Relaxed structures from a DFT study of the reaction SiHCl(g) → SiHCl* (addition to dangling bonds; one Si atom bonds to the bare site) at a bare Si atom on otherwise H-covered 4H-SiC(0001)

They can include metastable forms and reference structures, such as a clean host or a free molecule. Learned potentials proposed many of the starting structures, and made any amorphous part.

A molecule (1 Cl, 1 H and 1 Si atoms), relaxed in r2SCAN+rVV10:
3
pbc="F F F"
Si -0.519 -0.003 0.641
Cl -0.481 -0.005 -1.437
H 1.001 0.009 0.796
